Relaxed surfaces of SrMgPd (Pnma)

Miller indices refer to the conventional cell with roughly a = 7.7 Å, b = 4.5 Å, c = 8.7 Å. A slab's termination, or an adsorbate's site, needn't be the most stable one. Unless it was free, the lattice is the bulk crystal's, which may come from another functional.

A (101) slab (8 Mg, 8 Pd and 8 Sr atoms), relaxed in r2SCAN:
24
Lattice="4.4546 0 0 0 11.6524 0 0 0 25.2241" pbc="T T F"
Sr 3.341 11.066 7.573
Sr 1.114 5.725 7.952
Pd 1.114 8.797 8.114
Mg 3.341 2.87 8.644
Pd 1.114 1.276 9.133
Mg 3.341 8.065 9.36
Pd 3.341 5.17 10.12
Mg 1.114 10.262 10.231
Mg 1.114 3.586 10.755
Sr 3.341 1.023 11.421
Sr 1.114 7.155 11.767
Pd 3.341 9.436 11.795
Pd 1.114 2.216 13.429
Sr 3.341 4.498 13.457
Sr 1.114 10.63 13.803
Mg 3.341 8.066 14.469
Mg 3.341 1.391 14.993
Pd 1.114 6.483 15.104
Mg 1.114 3.587 15.864
Pd 3.341 10.376 16.091
Mg 1.114 8.782 16.58
Pd 3.341 2.855 17.11
Sr 3.341 5.927 17.272
Sr 1.114 0.586 17.651

A (001) slab (8 Mg, 8 Pd and 8 Sr atoms), relaxed in r2SCAN:
24
Lattice="4.4546 0 0 0 7.6489 0 0 0 31.719" pbc="T T F"
Sr 1.114 3.808 7.614
Pd 3.341 1.746 8.535
Mg 3.341 6.675 8.737
Mg 1.114 1.001 9.749
Pd 1.114 5.933 10.193
Sr 3.341 3.652 10.831
Sr 3.341 7.456 12.067
Pd 1.114 2.16 12.666
Mg 1.114 4.879 13.142
Mg 3.341 2.81 14.189
Pd 3.341 5.537 14.689
Sr 1.114 0.239 15.235
Sr 1.114 4.064 16.484
Pd 3.341 1.712 17.03
Mg 3.341 6.634 17.53
Mg 1.114 1.054 18.577
Pd 1.114 5.985 19.053
Sr 3.341 3.631 19.652
Sr 3.341 7.477 20.888
Pd 1.114 2.108 21.526
Mg 1.114 4.825 21.969
Mg 3.341 2.85 22.982
Pd 3.341 5.57 23.184
Sr 1.114 7.633 24.105

A (210) slab (16 Mg, 16 Pd and 16 Sr atoms), relaxed in r2SCAN:
48
Lattice="8.7905 0 0 0 11.7421 0 0 0 25.9026" pbc="T T F"
Sr 2.815 3.165 7.964
Sr 1.58 9.036 7.964
Pd 1.196 0.51 8.101
Pd 3.199 6.381 8.101
Mg 0.587 5.791 8.628
Mg 3.808 11.662 8.628
Mg 8.219 2.507 8.721
Mg 4.966 8.378 8.721
Sr 5.954 5.15 9.139
Sr 7.232 11.021 9.139
Pd 5.452 1.956 9.503
Pd 7.734 7.827 9.503
Pd 1.003 3.917 10.503
Pd 3.392 9.788 10.503
Sr 1.544 0.696 11.01
Sr 2.851 6.567 11.01
Mg 3.878 3.195 11.395
Mg 0.517 9.066 11.395
Mg 4.928 0.184 11.534
Mg 8.258 6.055 11.534
Sr 7.21 2.693 12.084
Sr 5.976 8.564 12.084
Pd 5.441 5.314 12.382
Pd 7.745 11.185 12.382
Pd 3.35 1.446 13.521
Pd 1.046 7.317 13.521
Sr 1.581 4.067 13.819
Sr 2.814 9.938 13.819
Mg 0.532 0.704 14.369
Mg 3.863 6.575 14.369
Mg 4.912 3.565 14.508
Mg 8.273 9.436 14.508
Sr 5.939 0.193 14.893
Sr 7.246 6.064 14.893
Pd 7.788 2.842 15.4
Pd 5.398 8.713 15.4
Pd 3.339 4.804 16.4
Pd 1.057 10.675 16.4
Sr 2.837 1.61 16.764
Sr 1.559 7.481 16.764
Mg 0.571 4.253 17.181
Mg 3.824 10.124 17.181
Mg 8.204 0.969 17.275
Mg 4.982 6.84 17.275
Pd 5.591 0.379 17.801
Pd 7.594 6.25 17.801
Sr 5.975 3.595 17.939
Sr 7.21 9.466 17.939

A (112) slab (16 Mg, 16 Pd and 16 Sr atoms), relaxed in r2SCAN:
48
Lattice="8.8515 0 0 -4.3679 11.6851 0 0 0 25.6309" pbc="T T F"
Mg 0.826 7.575 7.799
Sr 4.761 4.673 7.954
Pd 2.484 2.607 8.159
Pd -0.891 5.594 8.218
Sr 2.958 10.194 8.208
Mg -2.364 11.631 8.476
Mg 4.738 1.193 8.586
Sr -0.621 2.446 8.61
Sr -2.498 8.079 8.87
Pd -0.094 10.199 9.133
Pd 3.182 7.263 9.214
Mg 1.54 4.981 9.252
Pd -4.171 11.603 10.56
Pd 5.772 2.948 10.68
Mg -1.455 5.174 10.686
Sr 2.578 2.098 11.04
Sr 0.79 7.759 11.15
Mg 4.141 8.966 11.338
Mg -1.78 10.349 11.341
Sr 1.561 11.529 11.535
Sr 4.108 5.542 11.782
Pd 0.933 4.685 12.012
Pd -2.365 7.685 12.042
Mg -0.767 2.448 12.128
Mg 5.251 2.624 13.503
Pd 3.55 0.387 13.619
Pd 2.481 9.072 13.589
Sr -3.992 11.215 13.849
Sr -1.445 5.228 14.096
Mg 1.895 6.408 14.29
Mg 4.827 7.791 14.293
Sr -0.674 8.999 14.481
Sr 1.905 2.974 14.591
Mg 1.571 11.583 14.945
Pd 7.563 2.124 14.95
Pd 4.287 5.155 15.071
Mg 2.943 0.092 16.379
Pd -3.067 9.494 16.417
Pd 0.21 6.559 16.498
Sr 2.614 8.679 16.761
Sr 5.105 2.626 17.021
Mg -0.255 3.88 17.045
Mg 2.48 5.127 17.155
Sr 6.009 6.563 17.423
Pd 1.007 11.164 17.413
Pd 1.999 2.465 17.472
Sr 8.574 0.399 17.677
Mg -0.71 9.182 17.832
